Relaxed structures from a DFT study of Al on Ti's site paired with one Ti vacancy in Al2Ti (Cmmm)

They can include metastable forms and reference structures, such as a clean host or a free molecule. Learned potentials proposed many of the starting structures, and made any amorphous part.

A periodic cell (Al65Ti30), relaxed in r2SCAN:
95
Lattice="-7.8275 0 7.9828 -7.8275 0 -7.9828 7.8275 -12.0748 0" pbc="T T T"
Al -1.952 -9.982 -6.006
Al -3.87 -8.11 -6.005
Al -3.88 -3.984 -5.961
Al -5.855 -2.094 -6.003
Al -7.816 -0.004 -5.997
Ti -5.857 -4.165 -4.07
Al -1.952 -12.072 -4.014
Al 1.95 -12.069 -3.994
Ti -3.908 -10.18 -4.013
Ti -0.006 -10.152 -4.025
Ti -5.864 -7.933 -4.012
Al -3.906 -6.047 -3.99
Al -0.001 -6.047 -3.955
Ti -7.828 -1.925 -3.981
Ti -3.917 -1.899 -3.98
Ti -1.961 -7.94 -3.933
Ti -1.971 -4.133 -3.891
Al -7.846 -4.016 -2.066
Al -9.785 -2.078 -2.056
Al -5.874 -9.973 -1.999
Al -1.956 -10.005 -1.995
Al 1.957 -9.993 -1.995
Al -3.929 -8.116 -1.993
Al 0.01 -8.129 -1.985
Al -9.738 -6.013 -2.03
Al -5.935 -5.999 -1.968
Al -1.963 -6.045 -1.966
Al -3.954 -3.975 -2.003
Al 0.012 -3.963 -1.968
Al -5.889 -2.077 -2.042
Al -1.966 -2.088 -1.968
Al -11.738 -0.004 -2.002
Al -7.834 0 -2.004
Al -3.925 -0.004 -1.985
Al -7.864 -8.035 -1.945
Al 5.872 -12.047 -0.002
Ti -7.803 -10.163 -0.002
Ti -3.925 -10.197 -0.002
Ti 0.001 -10.203 -0.002
Ti 3.899 -10.191 -0.002
Ti -5.855 -7.951 -0.002
Ti -1.949 -7.954 -0.002
Ti 1.973 -7.953 -0.002
Al -11.594 -6.133 -0.002
Al 0.022 -6.053 -0.002
Al -3.947 -6.027 -0.002
Ti -7.887 -5.93 -0.002
Ti -1.943 -4.152 -0.002
Ti 1.98 -4.156 -0.002
Al -9.793 -3.988 -0.002
Al -5.933 -3.968 -0.002
Ti -7.847 -1.959 -0.002
Ti -11.686 -1.93 -0.002
Ti -3.976 -1.914 -0.002
Ti 0.009 -1.881 -0.002
Al -13.68 -0.014 -0.002
Al -9.781 -0.02 -0.002
Al -5.895 -0.022 -0.002
Al -7.864 -8.035 1.941
Al -5.874 -9.973 1.994
Al -1.956 -10.005 1.99
Al 1.957 -9.993 1.99
Al -3.929 -8.116 1.988
Al 0.01 -8.129 1.98
Al 2 -6.059 1.967
Al -9.738 -6.013 2.025
Al -5.935 -5.999 1.963
Al -1.963 -6.045 1.962
Al -3.954 -3.975 1.998
Al 0.013 -3.963 1.963
Al -5.889 -2.077 2.037
Al -1.966 -2.088 1.963
Al -11.738 -0.005 1.998
Al -7.834 0 2
Al -3.925 -0.004 1.98
Al -7.846 -4.016 2.062
Al -9.785 -2.078 2.051
Ti -1.961 -7.94 3.929
Ti -1.971 -4.133 3.886
Al -1.952 -12.072 4.009
Al 1.95 -12.069 3.99
Ti -3.908 -10.18 4.009
Ti -0.006 -10.152 4.02
Ti -5.864 -7.933 4.007
Al -3.906 -6.047 3.985
Al -0.001 -6.047 3.951
Ti -7.828 -1.925 3.976
Ti -3.917 -1.899 3.976
Ti -5.857 -4.165 4.065
Al -1.952 -9.982 6.001
Al -3.87 -8.109 6
Al -5.827 -6.059 6.011
Al -3.88 -3.984 5.956
Al -5.855 -2.094 5.998
Al -7.816 -0.004 5.992

A periodic cell (Al65Ti30), relaxed in r2SCAN:
95
Lattice="-7.8275 0 7.9828 -7.8275 0 -7.9828 7.8275 -12.0748 0" pbc="T T T"
Al -1.955 -9.974 -6.009
Al -3.867 -8.101 -6.014
Al -5.828 -6.032 -6.017
Al -3.884 -3.975 -5.952
Al -5.853 -2.087 -5.999
Al -7.822 -0.002 -5.994
Ti -5.864 -7.916 -4.064
Al -1.952 -12.059 -4.004
Ti -3.914 -10.165 -4.002
Ti -0.004 -10.144 -4.027
Al -3.907 -6.043 -3.986
Ti -5.855 -4.149 -4.023
Ti -7.83 -1.917 -3.984
Ti -3.908 -1.887 -3.995
Al -5.877 0.001 -3.994
Ti -1.968 -7.944 -3.922
Al -0.001 -6.038 -3.95
Ti -1.966 -4.14 -3.895
Al -9.776 -2.081 -2.051
Al -3.911 -12.07 -1.992
Al -5.883 -9.996 -2.041
Al -1.967 -9.989 -1.978
Al 1.957 -9.989 -1.991
Al -3.949 -8.104 -2.007
Al 0.004 -8.12 -1.975
Al -7.871 -8.049 -2.017
Al -5.936 -6.072 -1.971
Al -9.741 -6.026 -2.031
Al -1.962 -6.044 -1.964
Al -7.827 -4.034 -2.02
Al -3.932 -3.965 -1.991
Al 0.02 -3.953 -1.973
Al -5.878 -2.104 -2.002
Al -1.955 -2.072 -1.985
Al -7.829 -0.001 -2.001
Al -3.923 0.001 -1.995
Al 5.871 -12.038 -0.002
Ti -7.803 -10.164 -0.002
Ti -3.976 -10.152 -0.002
Ti 0.008 -10.201 -0.002
Ti 3.896 -10.191 -0.002
Al -5.98 -8.101 -0.002
Ti -1.946 -7.934 -0.002
Ti 1.967 -7.942 -0.002
Al -11.602 -6.13 -0.002
Ti -7.902 -6.062 -0.002
Al -3.946 -6.064 -0.002
Al 0.022 -6.033 -0.002
Ti -5.829 -4.126 -0.002
Ti -1.95 -4.13 -0.002
Ti 1.988 -4.143 -0.002
Al -9.785 -4.015 -0.002
Ti -7.855 -1.96 -0.002
Ti -11.685 -1.926 -0.002
Ti -3.925 -1.881 -0.002
Ti 0.003 -1.876 -0.002
Al -13.687 -0.006 -0.002
Al -9.78 -0.01 -0.002
Al -5.888 -0.023 -0.002
Al -3.911 -12.071 1.988
Al -5.883 -9.996 2.037
Al -1.967 -9.989 1.974
Al 1.957 -9.989 1.987
Al -3.95 -8.104 2.004
Al 0.004 -8.12 1.972
Al -7.871 -8.049 2.013
Al -5.936 -6.072 1.967
Al -9.741 -6.026 2.028
Al -1.962 -6.044 1.961
Al -7.827 -4.034 2.017
Al -3.932 -3.965 1.987
Al 0.02 -3.953 1.969
Al -9.776 -2.081 2.047
Al -5.878 -2.104 1.999
Al -1.955 -2.072 1.982
Al -7.829 -0.001 1.997
Al -3.923 0.001 1.991
Ti -1.968 -7.944 3.919
Al -0.001 -6.038 3.946
Ti -1.965 -4.14 3.892
Al -1.953 -12.059 4.001
Ti -3.914 -10.165 3.999
Ti -0.004 -10.144 4.023
Al -3.907 -6.043 3.982
Ti -5.855 -4.149 4.02
Ti -7.83 -1.917 3.98
Ti -3.907 -1.887 3.992
Al -5.877 0.001 3.99
Ti -5.864 -7.916 4.06
Al -3.884 -3.975 5.949
Al -1.955 -9.974 6.005
Al -3.867 -8.101 6.011
Al -5.828 -6.032 6.014
Al -5.853 -2.087 5.995
Al -7.822 -0.002 5.99

A periodic cell (Al65Ti30), relaxed in r2SCAN:
95
Lattice="-7.8275 0 7.9828 -7.8275 0 -7.9828 7.8275 -12.0748 0" pbc="T T T"
Al -1.956 -10.012 -5.959
Al -3.896 -8.1 -5.987
Al -3.896 -3.975 -5.987
Al -5.862 -2.095 -5.991
Al -7.821 -0.01 -5.988
Al -3.867 -6.037 -4.065
Ti -3.902 -10.18 -4.007
Ti -0.009 -10.18 -4.007
Ti -1.956 -7.963 -3.965
Ti -5.865 -7.907 -4.001
Ti -5.865 -4.168 -4.001
Ti -1.956 -4.112 -3.965
Ti -7.832 -1.908 -3.974
Ti -3.902 -1.895 -4.007
Al -9.783 -0.009 -3.994
Al -5.87 0 -3.992
Al -3.922 -12.071 -1.997
Al 0.01 -12.071 -1.997
Al -5.868 -9.987 -1.997
Al -1.956 -10.001 -1.99
Al 1.957 -9.987 -1.997
Al -7.822 -8.106 -1.992
Al -3.914 -8.117 -2.007
Al 0.003 -8.117 -2.007
Al -5.878 -6.037 -1.989
Al -1.956 -6.037 -2.026
Al -7.822 -3.969 -1.992
Al -3.914 -3.957 -2.007
Al 0.003 -3.957 -2.007
Al -9.783 -2.078 -2.016
Al -5.868 -2.088 -1.997
Al -1.956 -2.074 -1.99
Al -3.922 -0.003 -1.997
Al -9.783 -6.037 -1.912
Al 5.872 -12.071 -0.001
Ti -7.84 -10.182 -0.008
Ti -3.921 -10.186 -0.001
Ti 0.01 -10.186 -0.001
Ti 3.929 -10.182 -0.008
Ti -5.838 -7.943 -0.001
Ti -1.956 -7.922 -0.015
Ti 1.926 -7.944 -0.001
Al -11.709 -6.037 0.029
Al -7.858 -6.037 0.029
Al -3.911 -6.037 -0.007
Al -0.001 -6.037 -0.007
Ti -1.956 -4.152 -0.015
Ti -5.838 -4.131 -0.001
Ti 1.926 -4.131 -0.001
Ti -11.726 -1.893 -0.008
Ti -7.84 -1.893 -0.008
Ti -3.921 -1.888 -0.001
Ti 0.01 -1.888 -0.001
Al -13.697 0 -0.001
Al -9.783 -0.004 -0.001
Al -5.87 0 -0.001
Al -9.783 -8.111 0.057
Al -9.783 -3.964 0.057
Al -3.918 -12.065 1.995
Al 0.007 -12.065 1.995
Al -5.877 -9.98 1.992
Al -1.956 -9.988 1.992
Al 1.965 -9.98 1.992
Al -7.843 -8.1 1.996
Al -3.912 -8.117 1.995
Al 0 -8.117 1.995
Al -5.871 -6.037 1.982
Al -1.956 -6.037 1.986
Al 1.959 -6.037 1.982
Al -7.843 -3.975 1.996
Al -3.912 -3.957 1.995
Al 0 -3.958 1.995
Al -9.783 -2.062 2.024
Al -5.877 -2.095 1.992
Al -1.956 -2.087 1.992
Al -3.918 -0.01 1.995
Al -7.872 -6.037 3.918
Al -1.956 -12.066 3.988
Ti -3.907 -10.167 4.009
Ti -0.005 -10.167 4.009
Ti -5.874 -7.907 3.982
Ti -1.956 -7.92 3.967
Al -3.907 -6.037 3.995
Al -0.004 -6.037 3.995
Ti -5.874 -4.168 3.982
Ti -1.956 -4.155 3.967
Ti -7.837 -1.895 3.976
Ti -3.907 -1.908 4.009
Al -5.869 0 3.99
Al -1.956 -9.996 5.967
Al -3.917 -8.106 5.991
Al -5.861 -6.037 5.994
Al -3.917 -3.969 5.99
Al -5.87 -2.088 5.985
Al -7.817 -0.003 5.986

A periodic cell (Al65Ti30), relaxed in r2SCAN:
95
Lattice="-7.8275 0 7.9828 -7.8275 0 -7.9828 7.8275 -12.0748 0" pbc="T T T"
Al -1.957 -10.005 -6.034
Al -3.899 -8.099 -6.018
Al -3.899 -3.977 -5.96
Al -5.86 -2.095 -5.993
Al -7.823 -0.007 -5.983
Al -1.957 -8.098 -4.079
Al -1.957 -12.067 -3.991
Ti -3.893 -10.171 -3.994
Ti -0.02 -10.171 -3.994
Ti -5.894 -7.919 -3.998
Al -3.887 -6.061 -4.028
Al -0.026 -6.061 -4.028
Al -7.828 -6.032 -3.99
Ti -5.868 -4.142 -3.997
Ti -1.957 -4.127 -3.951
Ti -7.827 -1.904 -3.973
Ti -3.901 -1.893 -3.997
Al -5.869 -0.002 -3.994
Al -5.871 -9.986 -2.007
Al -1.957 -9.998 -1.976
Al 1.957 -9.986 -2.007
Al -7.826 -8.111 -1.995
Al -3.918 -8.111 -1.988
Al 0.004 -8.111 -1.988
Al -1.957 -6.093 -2.036
Al -9.784 -5.982 -1.96
Al -5.87 -6.038 -1.998
Al -7.823 -3.964 -2.008
Al -3.915 -3.965 -2.001
Al 0.001 -3.965 -2.001
Al -9.784 -2.078 -2.019
Al -5.87 -2.09 -1.988
Al -1.957 -2.086 -1.986
Al -11.753 -0.001 -1.998
Al -7.815 0 -1.998
Al -3.918 0 -1.998
Al -5.872 -12.073 -0.001
Al 1.959 -12.073 -0.001
Ti -7.839 -10.182 0.002
Ti -3.914 -10.171 -0.022
Ti 0.001 -10.171 -0.022
Ti 3.926 -10.182 0.002
Ti -9.784 -7.948 -0.044
Ti -5.873 -7.933 0.001
Ti -1.957 -7.92 0.025
Ti 1.96 -7.933 0.001
Al -11.715 -6.014 0.033
Al -7.853 -6.014 0.033
Al -3.913 -6.044 -0.005
Al -0.001 -6.044 -0.005
Ti -5.847 -4.156 0.003
Ti 1.933 -4.156 0.002
Ti -1.957 -4.15 -0.016
Ti -11.72 -1.905 -0.001
Ti -7.848 -1.905 -0.001
Ti -3.919 -1.893 0.001
Ti 0.005 -1.893 0.001
Al -9.784 -0.009 -0.005
Al -1.957 -0.01 0.002
Al -9.784 -3.978 0.084
Al -3.918 -12.069 1.987
Al 0.004 -12.069 1.987
Al -5.88 -9.98 1.997
Al -1.957 -9.991 1.993
Al 1.967 -9.98 1.997
Al -7.842 -8.099 1.965
Al -3.915 -8.119 1.994
Al 0.001 -8.119 1.995
Al -5.872 -6.038 1.994
Al -1.957 -6.038 1.994
Al 1.958 -6.038 1.994
Al -7.842 -3.977 2.023
Al -3.915 -3.956 1.993
Al 0.001 -3.956 1.993
Al -9.784 -2.07 2.038
Al -5.88 -2.095 1.99
Al -1.957 -2.084 1.994
Al -3.918 -0.007 2
Al -1.957 -12.065 3.985
Ti -3.919 -10.183 3.987
Ti 0.005 -10.183 3.987
Ti -5.846 -7.919 3.985
Ti -1.957 -7.926 4.003
Al -3.913 -6.032 3.993
Ti -1.957 -4.156 3.962
Ti -5.873 -4.142 3.986
Ti -7.839 -1.893 3.985
Ti -3.914 -1.904 4.009
Al -5.872 -0.002 3.988
Al -1.957 -9.99 5.974
Al -3.915 -8.111 5.988
Al -5.87 -6.038 5.985
Al -3.918 -3.964 5.975
Al -5.871 -2.09 5.994
Al -7.823 0 5.985

A periodic cell (Al65Ti30), relaxed in r2SCAN:
95
Lattice="-7.8275 0 7.9828 -7.8275 0 -7.9828 7.8275 -12.0748 0" pbc="T T T"
Al -3.901 -8.131 -5.961
Al -3.901 -3.951 -5.966
Al -5.861 -2.091 -5.999
Al -7.824 -0.013 -5.99
Al -1.956 -10.019 -5.942
Ti -5.871 -4.172 -4.054
Ti -3.907 -10.188 -3.989
Ti -0.001 -10.175 -4.008
Ti -1.96 -7.951 -3.957
Ti -5.866 -7.918 -4.011
Al -3.891 -6.043 -4.028
Ti -1.961 -4.125 -3.96
Ti -7.831 -1.937 -3.962
Ti -3.919 -1.901 -3.97
Al -9.779 -0.014 -3.997
Al -5.878 -0.006 -3.988
Al -3.921 -12.068 -1.996
Al -5.881 -9.956 -1.988
Al -1.953 -10.003 -1.992
Al 1.969 -9.996 -1.991
Al -3.927 -8.102 -1.999
Al 0.019 -8.125 -2.001
Al -7.847 -8.02 -1.978
Al -9.74 -6.033 -1.994
Al -1.948 -6.038 -2.017
Al -7.873 -4.043 -2.023
Al -3.941 -3.985 -2.015
Al 0.012 -3.961 -1.997
Al -9.789 -2.079 -2.038
Al -5.893 -2.1 -2.03
Al -1.963 -2.09 -1.978
Al -7.825 -0.005 -1.994
Al -3.922 -0.012 -1.986
Al -5.962 -5.999 -1.95
Al -5.871 -12.063 -0.001
Ti -3.922 -10.181 -0.005
Ti 0.009 -10.194 -0.007
Ti 3.949 -10.185 -0.008
Ti -7.848 -10.145 -0.003
Ti -5.854 -7.915 0.01
Ti -1.937 -7.94 -0.021
Ti 1.985 -7.942 -0.004
Al -3.92 -6.019 -0.015
Al 0.031 -6.049 -0.014
Ti -1.923 -4.156 -0.021
Ti 1.978 -4.145 -0.006
Al -5.965 -4.006 0.015
Ti -11.71 -1.888 -0.009
Ti -7.843 -1.945 -0.001
Ti -3.976 -1.936 -0.009
Ti 0.015 -1.885 -0.01
Al -9.781 -0.004 -0.001
Al -5.879 -0.018 -0.001
Al -1.955 -0.008 -0.003
Al -9.806 -8.126 0.057
Al -11.577 -6.04 0.068
Al -9.824 -3.924 0.063
Ti -8.059 -5.977 0.164
Al -3.916 -12.071 1.997
Al 0 -12.064 1.996
Al -5.873 -9.972 1.991
Al -1.952 -9.995 1.986
Al 1.968 -9.99 1.986
Al -7.819 -8.095 2.025
Al -3.924 -8.109 1.981
Al 0.016 -8.121 1.973
Al -5.917 -5.999 1.975
Al -1.955 -6.038 1.954
Al 1.991 -6.05 1.97
Al -3.943 -3.974 1.991
Al 0.009 -3.964 1.966
Al -9.793 -2.054 2.049
Al -5.882 -2.074 2.037
Al -1.962 -2.097 1.966
Al -3.915 -0.011 1.983
Al -7.833 -3.958 2.075
Ti -1.961 -7.927 3.917
Al -7.847 -6.042 3.922
Al -0.006 -6.04 3.945
Ti -1.969 -4.141 3.91
Al -1.953 -12.072 3.996
Al 1.952 -12.063 3.993
Ti -3.912 -10.186 3.998
Ti -0.005 -10.146 4.015
Ti -5.845 -7.931 4.011
Al -3.902 -6.039 3.98
Ti -7.824 -1.902 3.978
Ti -3.917 -1.899 3.984
Ti -5.843 -4.154 4.061
Al -1.953 -9.993 5.948
Al 0.007 -12.071 5.99
Al -3.887 -8.109 5.954
Al -5.815 -6.05 6.004
Al -3.881 -3.971 5.962
Al -5.858 -2.083 5.995

A periodic cell (Al65Ti30), relaxed in r2SCAN:
95
Lattice="-7.8275 0 7.9828 -7.8275 0 -7.9828 7.8275 -12.0748 0" pbc="T T T"
Al -3.936 -6.035 -7.941
Al -1.956 -10.006 -5.965
Al -3.894 -8.078 -6.002
Al -3.943 -3.99 -6.014
Al -5.884 -2.099 -5.987
Al -7.827 -0.012 -5.993
Al -3.855 -5.942 -4.056
Al 1.942 -12.071 -3.996
Ti -3.908 -10.174 -4.017
Ti -0.003 -10.174 -4.017
Ti -5.879 -7.919 -3.986
Ti -1.956 -7.917 -3.993
Al -7.838 -6.045 -3.967
Ti -5.92 -4.147 -3.98
Ti -7.837 -1.909 -3.965
Ti -3.935 -1.906 -4.019
Al -9.783 -0.005 -3.996
Al -1.956 -5.98 -2.059
Al -3.917 -12.071 -1.993
Al 0.006 -12.071 -1.993
Al -5.859 -9.994 -1.996
Al -1.956 -9.989 -2.004
Al 1.948 -9.994 -1.996
Al -7.811 -8.112 -1.971
Al -3.9 -8.1 -2.024
Al -0.011 -8.1 -2.024
Al -5.861 -6.03 -1.991
Al 1.949 -6.03 -1.99
Al -7.821 -3.967 -1.957
Al -3.895 -3.968 -2.041
Al -0.017 -3.968 -2.042
Al -9.783 -2.079 -2
Al -5.867 -2.087 -1.999
Al -1.956 -2.097 -2.032
Al -3.929 -0.011 -2.006
Al -9.783 -6.034 -1.873
Ti -7.835 -10.188 -0.008
Ti -3.913 -10.182 -0.001
Ti 0.001 -10.182 -0.002
Ti 3.924 -10.188 -0.008
Ti -5.783 -7.952 -0.018
Ti 1.872 -7.952 -0.018
Ti -1.956 -7.939 -0.005
Al -7.803 -6.036 0.041
Al -3.886 -6.037 -0.018
Al -0.026 -6.037 -0.018
Ti -1.956 -4.151 0
Ti -5.781 -4.114 -0.015
Ti 1.869 -4.114 -0.015
Ti -11.736 -1.894 0.015
Ti -7.831 -1.894 0.015
Ti -3.904 -1.909 -0.026
Ti -0.008 -1.909 -0.026
Al -13.699 -0.006 -0.002
Al -9.783 -0.008 0.015
Al -5.867 -0.006 -0.002
Al -1.956 -0.006 -0.015
Al -9.783 -8.108 0.056
Al -9.783 -3.966 0.069
Ti -9.783 -6.019 1.892
Al -3.929 -12.068 2.004
Al 0.017 -12.068 2.004
Al -5.875 -9.977 1.993
Al -1.956 -9.996 2.006
Al 1.964 -9.977 1.992
Al -7.845 -8.078 1.981
Al -3.902 -8.117 2.009
Al -0.009 -8.118 2.009
Al -5.855 -6.035 1.985
Al -1.956 -6.048 2
Al 1.943 -6.035 1.985
Al -7.796 -3.99 1.97
Al -3.895 -3.965 2.002
Al -0.016 -3.965 2.002
Al -9.783 -2.093 2.038
Al -5.855 -2.099 1.995
Al -1.956 -2.086 1.998
Al -3.912 -0.012 1.99
Al -7.884 -5.942 3.927
Al 1.974 -12.071 3.987
Ti -3.908 -10.178 4.016
Ti -0.004 -10.178 4.016
Ti -5.86 -7.919 3.997
Ti -1.956 -7.921 3.994
Al -3.901 -6.044 4.016
Ti -1.956 -4.163 3.986
Ti -5.819 -4.147 4.003
Ti -7.805 -1.906 3.964
Ti -3.902 -1.909 4.018
Al -9.783 -0.031 3.987
Al -1.956 -10.003 5.971
Al -3.928 -8.111 6.012
Al -3.918 -3.967 6.026
Al -5.872 -2.087 5.983
Al -7.81 -0.011 5.976

A periodic cell (Al65Ti30), relaxed in r2SCAN:
95
Lattice="-7.8275 0 7.9828 -7.8275 0 -7.9828 7.8275 -12.0748 0" pbc="T T T"
Al -1.956 -10 -6.052
Al -3.947 -8.086 -6.023
Al -3.893 -4.004 -5.994
Al -5.861 -2.099 -5.997
Al -7.809 -0.01 -5.991
Al -1.956 -8.121 -4.133
Al -3.892 -6.075 -4.076
Al -1.956 -12.073 -4.009
Al 1.966 -12.073 -3.997
Ti -3.903 -10.182 -4.019
Ti -0.01 -10.182 -4.019
Ti -5.94 -7.928 -3.975
Al -7.849 -6.029 -3.954
Ti -5.899 -4.143 -3.984
Ti -1.956 -4.134 -3.989
Ti -7.828 -1.907 -3.975
Ti -3.911 -1.892 -4.015
Al 3.904 -12.072 -1.991
Al -5.867 -9.986 -2.006
Al -1.957 -10.006 -2.001
Al 1.954 -9.986 -2.006
Al -3.898 -8.11 -2.035
Al -0.015 -8.11 -2.035
Al -1.956 -6.088 -2.048
Al -5.865 -6.044 -1.994
Al 1.952 -6.044 -1.994
Al -7.825 -3.97 -1.971
Al -3.911 -3.97 -2.026
Al -0.002 -3.97 -2.026
Al -9.784 -2.075 -2.012
Al -5.867 -2.082 -1.996
Al -1.956 -2.086 -2.007
Al -11.751 -0.002 -2.007
Al -7.816 -0.002 -2.007
Al -7.845 -8.094 -1.923
Al -9.784 -6.049 -1.864
Al 5.871 -12.05 0
Ti -7.794 -10.183 0.017
Ti -3.901 -10.168 -0.035
Ti -0.012 -10.168 -0.035
Ti 3.881 -10.183 0.017
Ti -5.789 -7.958 -0.019
Ti 1.876 -7.958 -0.019
Ti -1.956 -7.917 0.022
Al -7.805 -6.072 0.037
Al 3.893 -6.072 0.037
Al -3.889 -6.038 -0.011
Al -0.024 -6.038 -0.011
Ti -5.798 -4.135 -0.018
Ti -1.956 -4.143 -0.014
Ti 1.885 -4.135 -0.018
Ti -11.729 -1.895 -0.002
Ti -7.839 -1.895 -0.002
Ti -3.913 -1.89 -0.007
Ti 0 -1.89 -0.007
Al -13.683 -0.003 -0.001
Al -9.784 -0.005 -0.006
Al -5.885 -0.003 -0.001
Al -9.784 -3.988 0.063
Ti -9.784 -6.085 1.905
Al -3.91 -12.061 1.993
Al -0.003 -12.061 1.993
Al -5.852 -9.975 2.002
Al -1.956 -9.99 1.999
Al 1.939 -9.975 2.002
Al -7.793 -8.086 1.96
Al -3.894 -8.111 2.007
Al -0.019 -8.111 2.007
Al -5.845 -6.04 1.991
Al -1.956 -6.026 2.008
Al 1.931 -6.04 1.991
Al -7.847 -4.003 1.989
Al -3.901 -3.957 1.998
Al -0.011 -3.957 1.998
Al -9.784 -2.066 2.024
Al -5.879 -2.099 1.986
Al -1.956 -2.078 1.993
Al -3.931 -0.01 1.992
Al -7.848 -6.075 3.907
Al -1.956 -12.058 3.999
Al 1.948 -12.073 3.986
Ti -3.901 -10.159 4.023
Ti -0.011 -10.159 4.023
Ti -5.801 -7.928 4.008
Ti -1.956 -7.921 4.01
Al -3.891 -6.029 4.029
Ti -5.841 -4.143 3.999
Ti -1.956 -4.144 3.985
Ti -7.83 -1.892 3.968
Ti -3.913 -1.907 4.008
Al 0.01 -12.072 5.992
Al -1.956 -9.972 6.034
Al -3.915 -3.97 6.011
Al -5.873 -2.082 5.987
Al -3.895 -8.094 6.059

A periodic cell (Al65Ti30), relaxed in r2SCAN:
95
Lattice="-7.8275 0 7.9828 -7.8275 0 -7.9828 7.8275 -12.0748 0" pbc="T T T"
Al -1.962 -10.022 -6.021
Al -3.915 -8.121 -5.993
Al -5.78 -6.042 -5.987
Al -5.825 -2.119 -5.989
Al -7.807 -0.025 -5.986
Ti -2.139 -5.947 -5.92
Al -1.982 -8.091 -4.08
Al -1.953 -12.073 -3.996
Ti -3.911 -10.188 -3.989
Ti -0.017 -10.173 -4.005
Ti -5.958 -7.976 -3.952
Al -7.815 -6.031 -3.996
Ti -5.87 -4.128 -3.996
Al -2.028 -3.961 -4.034
Ti -7.82 -1.92 -3.966
Ti -3.904 -1.876 -3.978
Al -5.872 -0.002 -3.999
Al -3.938 -6.099 -3.932
Al -1.943 -6.052 -2.07
Al -3.926 -12.073 -1.997
Al 3.905 -12.065 -1.995
Al -5.882 -9.999 -1.988
Al -1.959 -9.996 -1.99
Al 1.956 -9.993 -2.014
Al -7.839 -8.103 -1.962
Al -3.923 -8.113 -2.002
Al -0.003 -8.1 -2.039
Al -9.767 -6.008 -1.981
Al -5.885 -6.031 -1.986
Al -7.83 -3.969 -1.969
Al -3.917 -3.965 -2.004
Al 0.001 -3.97 -2.047
Al -9.777 -2.071 -2.015
Al -5.872 -2.09 -1.987
Al -1.951 -2.073 -1.978
Al -7.814 -0.001 -2.001
Al -1.958 -12.067 -0.005
Ti -7.835 -10.175 0.03
Ti -3.91 -10.172 -0.021
Ti 0.002 -10.165 -0.031
Ti 3.907 -10.189 0.01
Ti -9.802 -7.94 -0.008
Ti -5.855 -7.926 -0.001
Ti -1.941 -7.922 0.015
Ti 1.923 -7.949 -0.04
Al -3.898 -6.046 -0.013
Al 0.012 -6.039 -0.012
Ti -5.828 -4.15 0.006
Ti -1.939 -4.164 0.019
Ti 1.946 -4.146 -0.008
Ti -11.725 -1.888 -0.002
Ti -7.846 -1.892 0.013
Ti -3.904 -1.907 -0.027
Ti 0.004 -1.922 -0.026
Al -13.702 -0.003 0.006
Al -5.869 -0.003 0.001
Al -1.951 -0.012 0.006
Al -7.883 -5.998 0.106
Al -9.83 -3.959 0.087
Al -3.932 -12.07 1.989
Al 0.004 -12.066 1.989
Al -5.877 -9.969 1.997
Al -1.953 -9.991 1.988
Al 1.957 -9.993 1.995
Al -3.902 -8.115 1.987
Al 0.008 -8.109 1.986
Al -7.876 -8.05 1.997
Al -5.855 -6.035 2.004
Al -1.945 -6.05 1.989
Al -7.858 -3.991 2.02
Al -3.9 -3.962 1.987
Al 0.037 -3.977 1.989
Al -5.871 -2.099 1.99
Al -1.944 -2.09 1.992
Al -9.812 -2.039 2.003
Al -3.919 -0.022 1.996
Al -7.864 -6.016 3.899
Al -1.956 -12.067 3.991
Ti -3.913 -10.184 3.986
Ti 0.009 -10.179 3.993
Ti -5.806 -7.939 3.995
Ti -1.943 -7.933 3.985
Al -3.89 -6.038 3.991
Ti -1.937 -4.162 3.953
Ti -5.804 -4.117 3.984
Ti -7.844 -1.893 3.979
Ti -3.904 -1.905 4.015
Al -5.872 -0.008 3.988
Al 0.01 -12.073 5.988
Al -1.957 -9.988 5.995
Al -3.91 -8.106 5.992
Al -5.885 -6.027 5.957
Al -3.899 -3.965 5.989
Al -5.866 -2.087 5.984
Al -3.909 -6.029 7.946
